Relaxed structures from a DFT study of these cases:
- an O vacancy near the interface of amorphous SiO2 on amorphous InGaZnO4 (model 2)
- an O vacancy with added N near the interface of amorphous SiO2 on amorphous InGaZnO4 (model 2)

They can include metastable forms and reference structures, such as a clean host or a free molecule. Learned potentials proposed many of the starting structures, and made any amorphous part.

A periodic cell (Ga20In20NO149Si35Zn20, charge +1), relaxed in r2SCAN:
245
Lattice="11 0 0 0 11 0 0 0 26.7144" pbc="T T T"
In 8.623 6.192 0.142
In 0.073 9.084 0.063
O 7.077 1.674 0.217
O 3.491 9.085 0.157
Zn 9.221 1.201 0.295
N 7.512 3.318 0.445
Zn 10.703 3.612 0.657
O 6.722 7.089 0.818
O 6.87 9.723 0.927
O 9.807 10.533 1.033
Ga 2.609 10.551 1.143
Zn 2.672 7.566 1.235
O 9.759 7.772 1.265
Zn 6.167 0.465 1.626
Zn 2.376 2.567 1.725
O 3.965 6.239 1.675
O 4.299 0.044 1.844
O 1.461 9.209 1.835
O 9.683 2.397 1.917
O 1.053 4.099 2.049
O 9.028 5.316 2.056
O 1.681 0.869 2.206
In 8.507 9.216 2.288
Zn 10.718 6.54 2.424
Zn 10.646 0.675 2.526
In 7.933 3.392 2.615
In 5.712 6.653 2.614
O 3.654 3.348 2.854
O 1.513 6.84 2.917
O 6.598 1.819 3.208
In 2.845 5.222 3.174
O 7.498 7.618 3.474
Ga 4.544 10.21 3.501
O 6.747 5.021 3.624
O 8.946 10.79 3.566
Ga 1.637 8.576 3.651
O 3.538 8.705 3.718
O 6.369 10.163 3.736
In 0.062 3.548 3.794
Ga 8.483 5.946 3.849
Zn 4.798 2.351 4.001
Zn 1.945 0.811 4.338
O 0.188 1.601 4.32
O 9.139 4.046 4.386
O 4.443 6.23 4.413
O 10.085 6.688 4.399
O 3.886 0.599 4.527
Ga 7.362 0.607 4.509
O 0.928 9.993 4.635
O 1.56 4.605 5.052
Zn 6.905 8.635 5.138
Zn 10.085 0.066 5.191
Ga 5.725 5.108 5.328
O 1.794 7.744 5.547
Ga 3.721 7.684 5.468
O 8.649 1.36 5.649
O 4.565 3.602 5.556
O 5.048 8.989 5.951
Ga 2.769 3.599 6.136
In 0.25 6.303 6.138
O 6.652 6.705 6.102
O 8.32 9.572 6.095
O 6.208 0.941 6.206
O 2.369 1.781 6.292
In 9.063 3.252 6.441
O 7.039 4.196 6.393
In 4.335 0.038 6.539
Ga 1.096 9.456 6.482
O 3.999 6.643 7.027
O 10.993 10.95 6.953
O 9.543 5.302 7.072
Zn 7.901 0.394 7.326
Zn 6.176 2.667 7.283
Ga 7.736 5.777 7.31
O 2.709 9.848 7.261
Ga 0.894 1.47 7.427
O 10.914 3.024 7.442
O 10.867 8.293 7.433
Zn 5.582 7.724 7.499
Ga 9.048 8.824 7.585
O 2.823 4.104 7.891
O 8.057 2.263 8.138
O 1.073 6.07 8.187
O 8.192 7.382 8.334
Ga 2.981 5.948 8.368
O 4.442 0.601 8.585
Zn 0.103 4.448 8.772
O 8.376 10.109 8.788
Zn 3.353 2.486 8.857
O 5.41 3.045 9.001
O 7.198 5.217 9.05
O 5.422 8.736 9.045
O 1.684 1.41 9.09
Ga 0.662 7.8 9.227
In 3.538 9.7 9.186
O 2.576 7.726 9.536
Ga 8.605 2.684 9.83
O 4.184 5.75 9.804
Ga 8.711 6.157 9.807
Ga 5.662 4.63 9.916
O 0.504 9.562 10.023
Zn 9.826 10.553 10.039
O 9.971 1.489 10.153
O 9.49 4.368 10.159
O 10.318 7.06 10.219
In 7.013 8.934 10.328
In 5.274 1.331 10.444
Ga 0.702 1.965 10.519
O 3.684 2.631 10.834
O 1.036 3.807 10.784
O 7.354 2.136 11.108
Ga 3.712 7.07 11.13
O 3.493 10.588 11.063
O 7.877 7.105 11.17
O 6.088 10.616 11.329
O 8.718 9.729 11.531
Ga 2.733 3.906 11.642
O 5.919 4.727 11.743
In 1.566 10.104 11.736
Zn 10.56 4.647 11.925
O 5.312 7.865 11.865
O 0.915 1.095 12.105
O 2.991 5.669 12.222
In 9.658 7.935 12.243
O 2.711 8.255 12.265
In 7.621 0.383 12.472
Zn 6.936 3.381 12.678
O 10.781 6.288 12.828
In 6.696 6.399 12.774
In 4.391 9.64 12.777
Zn 1.475 7.015 13.139
O 0.294 9.066 13.277
O 2.585 3.398 13.408
O 6.179 1.842 13.5
O 8.095 4.733 13.523
O 10.353 3.466 13.623
O 8.169 7.58 13.825
O 2.439 10.476 13.798
O 9.001 0.755 13.852
In 0.955 2.087 13.905
O 5.618 10.481 14.198
In 3.477 5.041 14.255
O 5.284 6.191 14.403
Si 1.127 9.84 14.473
Si 9.183 4.107 14.585
Si 5.621 0.996 14.778
O 0.17 0.059 15.004
O 2.163 6.469 15.029
Si 9.524 0.004 15.152
O 4.163 1.529 15.263
Si 8.16 8.122 15.349
O 8.935 9.525 15.322
O 8.303 3.048 15.448
O 4.014 8.208 15.585
O 1.65 2.468 15.746
Si 5.297 7.219 15.695
O 1.418 8.878 15.729
O 9.852 5.041 15.753
O 6.591 8.142 15.781
Si 2.506 7.727 16.007
O 6.612 1.164 16.066
Si 3.17 2.406 16.169
O 3.877 3.983 16.175
O 9.201 0.811 16.507
Si 7.994 1.882 16.518
O 8.874 7.269 16.503
O 5.106 6.216 16.953
Si 9.38 5.859 17.077
Si 4.651 4.749 17.443
O 2.52 7.43 17.579
O 3.172 1.959 17.709
O 5.903 3.881 17.896
O 8.196 5.101 17.879
O 7.985 2.455 18.031
O 10.519 6.169 18.184
O 0.725 0.841 18.423
Si 7.395 3.867 18.532
O 3.647 4.862 18.677
Si 2.018 1.794 18.824
Si 2.54 7.924 19.117
O 1.432 3.222 19.299
O 2.925 9.482 19.28
O 9.802 9.834 19.26
Si 10.825 0.088 19.557
Si 10.836 6.577 19.725
O 1.101 7.571 19.735
O 2.862 1.062 20.01
O 3.619 7.109 19.983
O 7.378 3.965 20.149
Si 3.807 5.526 20.154
O 9.936 1.179 20.388
Si 2.521 10.544 20.447
O 0.143 5.194 20.536
O 9.681 7.469 20.461
Si 9.276 9.034 20.615
O 0.927 10.47 20.584
Si 1.287 4.046 20.684
O 5.285 5.387 20.736
O 7.689 9.087 21.006
O 2.683 4.799 21.057
Si 6.439 4.476 21.371
Si 9.408 0.63 21.828
O 1.009 2.924 21.817
O 7.783 0.585 21.947
O 9.819 10.014 21.856
O 3.171 10.216 21.864
O 5.686 3.226 22.074
Si 7.25 10.057 22.26
O 5.664 9.925 22.387
O 7.219 5.332 22.478
Si 4.3 10.562 22.939
O 10.061 1.562 22.977
O 4.535 1.14 23.132
Si 0.479 2.325 23.207
Si 5.085 2.602 23.408
O 9.568 4.964 23.499
O 8.668 7.335 23.51
Si 8.179 5.79 23.69
O 7.87 9.757 23.74
O 1.403 1.269 24.048
O 3.842 3.435 24.077
O 0.907 6.109 24.232
O 0.516 3.55 24.256
Si 8.848 8.664 24.42
O 3.831 9.976 24.361
O 6.294 2.608 24.535
Si 10.796 4.956 24.525
O 3.24 7.42 24.786
O 10.314 9.097 24.855
O 7.571 5.522 25.163
Si 2.034 6.483 25.335
Si 3.989 8.743 25.381
O 5.584 8.472 25.5
Si 3.402 3.637 25.618
Si 1.259 1.33 25.673
O 2.691 5.051 25.853
O 8.134 8.263 25.863
Si 6.272 2.974 26.089
O 10.316 5.034 26.095
O 10.852 1.927 26.219
O 2.439 2.426 26.246
O 1.565 10.879 26.306
O 4.782 3.432 26.506
O 1.309 7.244 26.561
Si 6.706 8.45 26.631

A periodic cell (Ga20In20NO149Si35Zn20, charge +1), relaxed in r2SCAN:
245
Lattice="11 0 0 0 11 0 0 0 26.7144" pbc="T T T"
In 8.713 6.105 0.122
O 3.681 9.123 0.054
In 10.939 9.163 0.069
Zn 9.093 1.443 0.26
N 7.555 2.666 0.383
Zn 5.158 10.493 0.473
Zn 10.845 3.644 0.686
O 6.711 6.676 0.686
O 6.578 9.239 0.903
O 9.61 10.69 0.967
Zn 2.648 7.689 1.208
O 9.674 7.866 1.275
Ga 2.342 10.711 1.331
Zn 2.433 2.643 1.736
O 3.92 6.367 1.682
O 1.375 9.243 1.841
O 4.045 0.032 1.919
O 9.805 2.564 2.043
O 1.13 4.18 2.075
O 9.053 5.308 2.054
In 8.295 9.34 2.225
O 1.504 1.045 2.323
In 7.89 3.376 2.523
Zn 10.65 6.715 2.483
Zn 10.488 0.757 2.574
In 5.717 6.654 2.564
O 3.651 3.414 2.924
O 1.473 6.919 2.925
In 2.811 5.298 3.164
O 7.463 7.632 3.41
O 6.644 2.053 3.518
Ga 4.58 10.28 3.52
O 6.733 5.042 3.59
O 8.955 10.831 3.559
In 0.02 3.564 3.742
Ga 1.635 8.616 3.7
Ga 8.463 5.933 3.835
O 3.523 8.782 3.763
O 6.399 10.179 3.76
Zn 4.821 2.413 4.029
Zn 1.903 0.908 4.436
O 9.127 4.097 4.41
O 4.436 6.254 4.405
O 10.028 6.747 4.422
Ga 7.343 0.669 4.508
O 0.117 1.662 4.481
O 3.877 0.643 4.563
O 0.903 10.039 4.665
O 1.53 4.657 5.064
Zn 6.929 8.638 5.114
Zn 10.055 10.991 5.228
Ga 5.73 5.124 5.298
Ga 3.733 7.709 5.463
O 4.564 3.639 5.629
O 1.789 7.775 5.563
O 8.661 1.299 5.721
O 5.073 9.001 5.963
Ga 2.751 3.658 6.134
In 0.242 6.31 6.121
O 6.662 6.72 6.086
O 8.386 9.54 6.056
O 6.225 0.935 6.266
O 2.334 1.837 6.292
In 9.06 3.26 6.404
O 7.048 4.217 6.38
In 4.36 0.025 6.549
Ga 1.101 9.463 6.51
O 3.992 6.673 7.031
O 10.992 10.952 6.989
O 9.553 5.318 7.108
Zn 6.141 2.708 7.247
Ga 7.738 5.785 7.301
O 2.718 9.866 7.269
Zn 7.884 0.408 7.37
Ga 0.864 1.501 7.425
O 10.858 3.024 7.488
Zn 5.593 7.73 7.495
O 10.869 8.302 7.45
Ga 9.05 8.82 7.581
O 2.8 4.119 7.906
O 8.013 2.298 8.136
O 1.073 6.09 8.186
O 8.173 7.396 8.341
Ga 2.977 5.965 8.368
O 4.428 0.618 8.594
Zn 0.057 4.494 8.747
Zn 3.351 2.497 8.847
O 8.371 10.113 8.779
O 5.392 3.063 8.986
O 7.191 5.224 9.044
O 5.422 8.751 9.04
O 1.681 1.435 9.082
Ga 0.66 7.804 9.229
In 3.538 9.704 9.193
O 2.575 7.737 9.546
Ga 8.6 2.699 9.822
O 4.182 5.761 9.804
Ga 8.702 6.162 9.805
Ga 5.658 4.645 9.916
O 0.504 9.566 10.028
Zn 9.827 10.556 10.031
O 9.959 1.495 10.143
O 9.479 4.378 10.169
O 10.311 7.064 10.217
In 7.01 8.929 10.328
In 5.276 1.33 10.444
Ga 0.689 1.982 10.509
O 3.697 2.651 10.821
O 1.032 3.815 10.794
O 7.346 2.139 11.096
Ga 3.713 7.077 11.132
O 3.497 10.601 11.067
O 7.877 7.108 11.172
O 6.091 10.616 11.325
O 8.721 9.729 11.521
Ga 2.728 3.917 11.636
O 5.92 4.73 11.742
In 1.568 10.114 11.735
Zn 10.558 4.651 11.927
O 5.317 7.868 11.862
O 0.914 1.104 12.09
O 2.992 5.676 12.223
In 9.663 7.94 12.24
O 2.717 8.265 12.269
In 7.625 0.384 12.464
Zn 6.938 3.381 12.673
O 10.791 6.296 12.821
In 6.704 6.399 12.775
In 4.395 9.642 12.778
Zn 1.482 7.023 13.146
O 0.303 9.068 13.277
O 2.605 3.393 13.398
O 6.188 1.838 13.49
O 8.105 4.727 13.513
O 10.362 3.461 13.615
O 9.01 0.742 13.841
O 8.185 7.571 13.825
O 2.445 10.489 13.792
In 0.968 2.086 13.896
O 5.628 10.476 14.192
In 3.488 5.041 14.251
O 5.296 6.191 14.399
Si 1.139 9.845 14.471
Si 9.19 4.098 14.577
Si 5.629 0.992 14.77
O 0.18 0.062 15
O 2.178 6.474 15.026
Si 9.535 10.996 15.143
O 4.171 1.526 15.248
O 8.958 9.513 15.317
O 8.308 3.036 15.432
Si 8.182 8.111 15.352
O 4.034 8.21 15.578
O 1.663 2.474 15.735
O 9.86 5.028 15.745
Si 5.314 7.217 15.693
O 1.439 8.884 15.725
O 6.613 8.133 15.783
Si 2.526 7.731 16.004
O 6.619 1.156 16.058
Si 3.183 2.406 16.157
O 3.891 3.981 16.163
O 9.209 0.802 16.497
Si 8.002 1.872 16.507
O 8.901 7.259 16.504
O 5.12 6.213 16.947
Si 9.398 5.842 17.076
Si 4.666 4.744 17.434
O 2.543 7.434 17.574
O 3.192 1.954 17.695
O 5.918 3.87 17.875
O 8.207 5.091 17.872
O 8 2.444 18.017
O 10.545 6.13 18.179
O 0.755 0.829 18.407
Si 7.406 3.852 18.522
O 3.662 4.857 18.665
Si 2.046 1.78 18.816
Si 2.56 7.917 19.117
O 9.845 9.809 19.237
O 1.461 3.205 19.299
O 2.954 9.471 19.291
Si 10.854 0.071 19.538
Si 10.865 6.548 19.718
O 1.118 7.557 19.723
O 2.894 1.047 19.996
O 3.634 7.099 19.982
O 7.388 3.929 20.135
Si 3.839 5.518 20.144
O 9.968 1.151 20.382
O 9.701 7.438 20.439
O 0.188 5.173 20.54
Si 2.543 10.537 20.45
Si 9.31 9.007 20.588
O 0.95 10.46 20.573
Si 1.334 4.024 20.689
O 5.331 5.404 20.689
O 7.719 9.085 20.942
O 2.73 4.779 21.054
Si 6.455 4.468 21.351
Si 9.469 0.591 21.828
O 1.076 2.893 21.822
O 9.851 9.966 21.846
O 3.155 10.235 21.89
O 7.85 0.567 21.962
O 5.653 3.26 22.058
O 5.675 10.007 22.212
Si 7.266 10.047 22.196
O 7.272 5.329 22.425
Si 4.351 10.605 22.886
O 10.15 1.502 22.975
O 4.528 1.178 23.123
Si 0.555 2.281 23.21
Si 5.098 2.642 23.422
O 9.626 4.88 23.432
O 8.778 7.289 23.449
Si 8.261 5.748 23.625
O 7.787 9.646 23.688
O 1.461 1.248 24.102
O 3.836 3.453 24.105
O 0.878 6.093 24.235
O 0.576 3.509 24.259
O 4.024 9.929 24.309
Si 8.818 8.613 24.381
O 6.312 2.678 24.506
Si 10.819 4.896 24.495
O 3.119 7.44 24.68
O 10.239 9.153 24.856
O 7.701 5.497 25.106
Si 1.986 6.492 25.341
O 5.56 8.089 25.348
Si 4.031 8.637 25.254
Si 1.292 1.383 25.719
Si 3.475 3.693 25.663
O 8.113 8.135 25.814
O 2.699 5.093 25.88
Si 6.138 2.529 26.116
O 10.364 4.973 26.075
O 10.888 1.96 26.287
O 2.476 2.473 26.302
O 5.861 0.98 26.383
O 1.561 10.918 26.373
O 4.855 3.502 26.521
O 1.293 7.323 26.548
Si 6.649 8.032 26.514

A periodic cell (Ga20In20NO149Si35Zn20, charge +1), relaxed in r2SCAN:
245
Lattice="11 0 0 0 11 0 0 0 26.7144" pbc="T T T"
O 6.22 0.958 0.017
O 3.711 9.173 0.067
In 10.925 9.214 0.128
Zn 8.992 1.615 0.292
N 7.624 3.136 0.423
Zn 5.291 10.456 0.493
O 6.738 6.511 0.643
Zn 10.892 3.695 0.659
O 6.562 9.044 1.005
O 9.556 10.881 1.036
Zn 2.673 7.719 1.198
Ga 2.431 10.707 1.271
O 9.812 8.207 1.565
Zn 2.445 2.64 1.729
O 3.94 6.395 1.677
O 1.464 9.265 1.832
O 4.115 0.051 1.907
O 9.099 5.398 2.018
O 9.836 2.633 2.077
O 1.163 4.193 2.051
O 1.555 1.021 2.305
Zn 10.628 6.678 2.329
In 8.268 9.386 2.285
In 5.748 6.683 2.53
Zn 10.492 0.816 2.562
In 7.892 3.383 2.606
O 1.438 6.914 2.906
O 3.604 3.413 2.983
In 2.812 5.331 3.135
O 7.443 7.634 3.441
Ga 4.593 10.274 3.507
O 6.638 2.07 3.588
O 6.748 5.062 3.587
O 8.987 10.905 3.587
In 0.032 3.621 3.729
Ga 1.604 8.617 3.659
Ga 8.49 5.98 3.779
O 3.513 8.794 3.774
O 6.423 10.192 3.777
Zn 4.803 2.406 4.034
Zn 1.913 0.895 4.398
O 0.113 1.651 4.371
O 9.133 4.101 4.417
O 4.435 6.253 4.394
O 10.043 6.739 4.426
O 3.887 0.63 4.571
Ga 7.317 0.687 4.572
O 0.883 10.039 4.652
O 1.523 4.673 5.057
Zn 6.924 8.616 5.13
Zn 10.034 10.95 5.245
Ga 5.739 5.136 5.273
Ga 3.722 7.709 5.439
O 1.78 7.784 5.55
O 4.578 3.637 5.651
O 8.675 1.28 5.766
O 5.072 8.995 5.963
O 8.435 9.509 6.001
Ga 2.748 3.671 6.105
In 0.231 6.318 6.102
O 6.636 6.727 6.111
O 2.279 1.859 6.222
O 6.227 0.932 6.295
In 9.042 3.277 6.399
O 7.049 4.23 6.369
Ga 1.11 9.449 6.485
In 4.372 10.995 6.55
O 3.957 6.681 7.021
O 10.996 10.963 6.953
O 9.544 5.324 7.141
Zn 6.095 2.746 7.221
Ga 7.729 5.798 7.303
O 2.704 9.883 7.268
Zn 7.869 0.462 7.431
Ga 0.858 1.517 7.407
O 10.839 3.027 7.47
Zn 5.556 7.717 7.503
O 10.872 8.321 7.454
Ga 9.05 8.827 7.565
O 2.788 4.11 7.885
O 7.982 2.344 8.142
O 1.059 6.092 8.175
O 8.169 7.415 8.344
Ga 2.955 5.957 8.355
O 4.41 0.629 8.587
Zn 0.006 4.515 8.715
Zn 3.346 2.505 8.841
O 8.368 10.124 8.755
O 5.376 3.07 8.982
O 7.171 5.246 9.043
O 5.406 8.768 9.026
O 1.675 1.443 9.059
Ga 0.65 7.81 9.224
In 3.516 9.711 9.194
O 2.561 7.742 9.543
Ga 8.587 2.709 9.83
O 4.158 5.756 9.794
Ga 8.694 6.169 9.801
Ga 5.645 4.653 9.912
O 0.493 9.575 10.022
Zn 9.813 10.558 10.034
O 9.952 1.499 10.109
O 9.464 4.385 10.169
O 10.306 7.066 10.216
In 6.994 8.916 10.317
In 5.263 1.33 10.442
Ga 0.68 1.985 10.491
O 3.682 2.649 10.812
O 1.022 3.812 10.79
O 7.335 2.132 11.092
Ga 3.692 7.073 11.125
O 3.482 10.604 11.065
O 7.866 7.105 11.17
O 6.078 10.609 11.301
O 8.705 9.722 11.504
Ga 2.714 3.917 11.632
O 5.907 4.724 11.735
In 1.553 10.111 11.734
O 5.303 7.861 11.843
Zn 10.554 4.65 11.921
O 0.896 1.101 12.072
O 2.979 5.674 12.222
In 9.65 7.937 12.239
O 2.704 8.261 12.266
In 7.596 0.366 12.464
Zn 6.928 3.377 12.67
O 10.784 6.295 12.817
In 6.689 6.394 12.77
In 4.379 9.629 12.768
Zn 1.471 7.025 13.16
O 0.296 9.057 13.276
O 2.592 3.387 13.39
O 6.164 1.832 13.472
O 8.094 4.724 13.506
O 10.35 3.456 13.6
O 9.003 0.715 13.819
O 8.171 7.562 13.817
O 2.436 10.483 13.783
In 0.952 2.079 13.882
O 5.634 10.466 14.161
In 3.47 5.035 14.252
O 5.279 6.189 14.386
Si 1.133 9.837 14.469
Si 9.179 4.088 14.568
Si 5.613 0.979 14.751
O 0.172 0.056 14.985
O 2.171 6.472 15.039
Si 9.528 10.976 15.126
O 4.15 1.496 15.226
Si 8.173 8.093 15.348
O 8.96 9.49 15.307
O 8.296 3.014 15.404
O 4.028 8.208 15.574
O 1.649 2.46 15.719
O 9.851 5.008 15.742
Si 5.302 7.208 15.687
O 1.435 8.882 15.725
O 6.603 8.121 15.777
O 6.605 1.139 16.034
Si 2.523 7.733 16.018
Si 3.169 2.381 16.14
O 3.887 3.952 16.138
O 9.197 0.782 16.475
Si 7.992 1.851 16.481
O 8.886 7.234 16.495
O 5.098 6.193 16.93
Si 9.392 5.824 17.076
Si 4.655 4.718 17.414
O 2.551 7.457 17.589
O 3.181 1.918 17.672
O 5.914 3.854 17.848
O 8.206 5.064 17.872
O 7.992 2.416 17.988
O 10.54 6.13 18.172
O 0.761 0.767 18.405
Si 7.399 3.819 18.504
O 3.631 4.817 18.63
Si 2.041 1.737 18.801
Si 2.581 7.888 19.15
O 1.437 3.159 19.272
O 9.863 9.764 19.266
O 2.988 9.431 19.371
Si 10.867 0.03 19.558
Si 10.868 6.517 19.721
O 1.141 7.503 19.744
O 2.906 1.027 19.981
O 3.661 7.037 19.976
O 7.382 3.845 20.111
Si 3.818 5.448 20.122
O 9.977 1.121 20.381
O 0.16 5.121 20.516
O 9.721 7.407 20.463
Si 2.563 10.533 20.492
Si 9.326 8.974 20.626
O 0.969 10.442 20.599
Si 1.304 3.973 20.665
O 5.295 5.258 20.663
O 2.696 4.732 21.027
O 7.738 9.043 20.981
Si 6.524 4.483 21.335
Si 9.466 0.575 21.83
O 1.06 2.844 21.799
O 7.848 0.542 21.949
O 9.864 9.954 21.869
O 3.166 10.309 21.949
O 7.414 5.553 22.129
O 5.683 9.977 22.194
Si 7.276 10.023 22.218
O 5.893 3.339 22.275
Si 4.406 10.625 22.913
O 10.126 1.5 22.975
O 4.66 1.191 23.147
Si 0.529 2.281 23.205
O 9.606 4.958 23.396
O 8.889 7.398 23.436
Si 8.269 5.89 23.455
Si 5.237 2.635 23.554
O 7.775 9.667 23.729
O 1.439 1.27 24.115
O 3.94 3.438 24.182
O 0.531 3.537 24.211
O 0.891 6.088 24.29
O 4.103 9.92 24.331
Si 8.839 8.668 24.446
Si 10.781 4.924 24.478
O 6.363 2.577 24.712
O 3.143 7.441 24.748
O 7.445 5.592 24.786
O 10.235 9.303 24.919
Si 4.09 8.632 25.288
Si 2.007 6.475 25.392
O 5.602 8.057 25.414
Si 1.255 1.397 25.73
Si 3.514 3.658 25.723
O 2.733 5.067 25.914
O 8.187 8.135 25.858
O 10.235 4.936 26.028
O 10.871 2.008 26.296
O 2.464 2.459 26.318
Si 6.223 2.503 26.342
O 1.523 10.929 26.38
Si 6.75 7.91 26.529
In 8.191 5.15 26.638
O 1.292 7.291 26.597
O 4.83 3.387 26.658

A periodic cell (Ga20In20NO149Si35Zn20, net moment 1 μB), relaxed in r2SCAN:
245
Lattice="11 0 0 0 11 0 0 0 26.7144" pbc="T T T"
O 6.162 0.959 0.005
O 3.691 9.158 0.057
In 10.865 9.213 0.123
Zn 8.949 1.602 0.287
N 7.612 3.126 0.428
Zn 5.249 10.45 0.483
O 6.728 6.514 0.645
Zn 10.857 3.699 0.689
O 9.472 10.843 0.95
O 6.532 9.043 0.997
Zn 2.651 7.727 1.21
Ga 2.381 10.729 1.303
O 9.784 8.198 1.569
Zn 2.431 2.663 1.742
O 3.933 6.41 1.689
O 1.422 9.279 1.839
O 4.073 0.06 1.897
O 9.075 5.382 2.026
O 9.851 2.618 2.103
O 1.153 4.216 2.056
O 1.5 1.05 2.333
Zn 10.621 6.684 2.334
In 8.256 9.412 2.267
Zn 10.496 0.782 2.436
In 5.743 6.7 2.54
In 7.92 3.399 2.613
O 1.433 6.927 2.92
O 3.59 3.424 3.001
In 2.812 5.348 3.161
O 7.438 7.656 3.449
Ga 4.583 10.296 3.495
O 6.654 2.086 3.58
O 6.747 5.08 3.601
O 8.995 10.945 3.582
In 0.043 3.608 3.734
Ga 1.579 8.635 3.667
O 6.417 10.205 3.738
Ga 8.491 5.997 3.782
O 3.488 8.828 3.774
Zn 4.832 2.453 4.034
Zn 1.94 0.952 4.401
O 9.15 4.121 4.43
O 4.441 6.291 4.407
O 10.031 6.77 4.443
O 3.898 0.667 4.546
Ga 7.333 0.682 4.537
O 0.211 1.777 4.62
O 0.867 10.078 4.653
O 1.552 4.694 5.085
Zn 6.901 8.641 5.128
Zn 10.141 0.122 5.172
Ga 5.752 5.162 5.285
Ga 3.712 7.75 5.441
O 1.762 7.82 5.55
O 8.694 1.295 5.741
O 4.6 3.675 5.655
O 5.056 9.04 5.959
Ga 2.779 3.691 6.135
In 0.24 6.326 6.097
O 6.636 6.737 6.133
O 8.315 9.573 6.088
O 6.246 0.95 6.268
O 2.431 1.852 6.348
In 9.093 3.292 6.408
O 7.082 4.239 6.373
In 4.338 0.073 6.538
Ga 1.087 9.48 6.493
O 3.945 6.732 7.026
O 10.989 10.99 6.963
Zn 6.146 2.747 7.228
O 9.564 5.335 7.158
Ga 7.741 5.8 7.312
O 2.696 9.899 7.264
Zn 7.88 0.402 7.379
Ga 0.9 1.526 7.399
O 10.876 3.035 7.507
Zn 5.56 7.753 7.49
O 10.856 8.34 7.459
Ga 9.035 8.834 7.573
O 2.802 4.15 7.912
O 8.036 2.301 8.118
O 1.067 6.124 8.18
Ga 2.969 5.989 8.364
O 8.178 7.412 8.362
O 4.442 0.614 8.587
Zn 0.046 4.53 8.727
Zn 3.344 2.511 8.834
O 8.37 10.12 8.797
O 5.405 3.068 8.977
O 1.68 1.425 9.078
O 7.197 5.23 9.055
O 5.412 8.745 9.052
Ga 0.652 7.816 9.221
In 3.534 9.715 9.175
O 2.57 7.754 9.556
Ga 8.608 2.708 9.806
O 4.19 5.779 9.793
Ga 8.711 6.166 9.805
Ga 5.654 4.647 9.905
O 0.498 9.571 10.034
Zn 9.83 10.564 10.035
O 9.953 1.499 10.165
O 9.483 4.383 10.175
O 10.324 7.061 10.232
In 7.023 8.928 10.307
In 5.285 1.346 10.416
Ga 0.69 1.984 10.496
O 3.7 2.65 10.817
O 1.036 3.812 10.805
O 7.352 2.147 11.085
Ga 3.712 7.084 11.123
O 3.494 10.598 11.057
O 7.883 7.108 11.177
O 6.095 10.623 11.303
O 8.725 9.723 11.525
Ga 2.734 3.91 11.633
O 5.911 4.73 11.738
In 1.572 10.111 11.731
Zn 10.569 4.658 11.919
O 5.319 7.865 11.86
O 0.915 1.1 12.081
O 2.993 5.676 12.216
In 9.666 7.933 12.241
O 2.723 8.263 12.277
In 7.635 0.389 12.435
Zn 6.933 3.38 12.659
In 4.407 9.645 12.748
O 10.79 6.289 12.845
In 6.699 6.399 12.766
Zn 1.482 7.025 13.144
O 0.31 9.059 13.28
O 2.603 3.398 13.401
O 6.192 1.829 13.479
O 8.095 4.721 13.519
O 10.356 3.453 13.608
O 9.003 0.715 13.838
O 8.181 7.558 13.829
O 2.448 10.491 13.788
In 0.966 2.084 13.879
In 3.486 5.049 14.24
O 5.628 10.462 14.179
O 5.295 6.194 14.398
Si 1.147 9.841 14.468
Si 9.185 4.085 14.571
Si 5.629 0.977 14.75
O 0.181 0.052 14.994
O 2.184 6.475 15.041
Si 9.539 10.971 15.135
O 4.169 1.51 15.227
O 8.975 9.485 15.325
O 8.305 3.013 15.416
Si 8.184 8.09 15.355
O 4.041 8.209 15.597
O 1.656 2.452 15.724
Si 5.315 7.21 15.697
O 1.449 8.887 15.729
O 9.855 5.002 15.752
O 6.616 8.123 15.794
O 6.614 1.133 16.041
Si 2.532 7.733 16.019
Si 3.179 2.388 16.135
O 3.892 3.961 16.137
O 9.207 0.777 16.486
Si 8 1.845 16.484
O 8.891 7.229 16.508
O 5.113 6.194 16.943
Si 9.395 5.816 17.083
Si 4.66 4.718 17.413
O 2.546 7.451 17.592
O 3.19 1.928 17.672
O 5.915 3.849 17.852
O 8.21 5.058 17.885
O 7.995 2.409 17.994
O 10.545 6.12 18.179
O 0.769 0.767 18.399
Si 7.4 3.81 18.509
O 3.632 4.815 18.627
Si 2.048 1.738 18.795
Si 2.581 7.883 19.151
O 1.438 3.155 19.277
O 9.869 9.762 19.257
O 2.991 9.426 19.37
Si 10.872 0.03 19.549
Si 10.87 6.512 19.727
O 1.143 7.498 19.751
O 2.912 1.024 19.973
O 3.662 7.033 19.977
O 7.375 3.829 20.116
Si 3.819 5.444 20.12
O 9.982 1.121 20.371
O 0.162 5.117 20.523
O 9.721 7.407 20.459
Si 2.567 10.532 20.489
Si 9.327 8.975 20.619
O 0.973 10.442 20.591
Si 1.306 3.967 20.672
O 5.295 5.252 20.657
O 2.698 4.729 21.027
O 7.738 9.049 20.966
Si 6.514 4.467 21.34
Si 9.468 0.575 21.821
O 1.065 2.838 21.805
O 7.85 0.545 21.93
O 9.866 9.956 21.856
O 3.166 10.311 21.945
O 7.403 5.535 22.133
O 5.681 9.988 22.176
Si 7.275 10.028 22.208
O 5.868 3.327 22.272
Si 4.405 10.62 22.916
O 10.124 1.5 22.966
O 4.653 1.185 23.16
Si 0.525 2.281 23.214
O 9.593 4.957 23.401
O 8.855 7.395 23.418
Si 8.251 5.883 23.463
Si 5.224 2.634 23.567
O 7.776 9.674 23.713
O 1.428 1.272 24.128
O 3.921 3.433 24.186
O 0.517 3.54 24.21
O 0.871 6.087 24.296
O 4.103 9.898 24.319
Si 8.829 8.662 24.436
Si 10.762 4.923 24.49
O 6.354 2.593 24.715
O 3.122 7.434 24.736
O 7.431 5.588 24.792
O 10.238 9.267 24.889
Si 4.077 8.614 25.288
Si 1.988 6.477 25.398
O 5.588 8.035 25.404
Si 1.239 1.408 25.746
Si 3.502 3.663 25.731
O 8.166 8.145 25.847
O 2.719 5.07 25.912
O 10.215 4.932 26.034
O 10.854 2.016 26.304
O 2.452 2.466 26.328
Si 6.207 2.501 26.351
O 1.504 10.943 26.397
Si 6.733 7.91 26.528
O 1.278 7.291 26.602
O 4.822 3.406 26.658
In 8.168 5.139 26.652
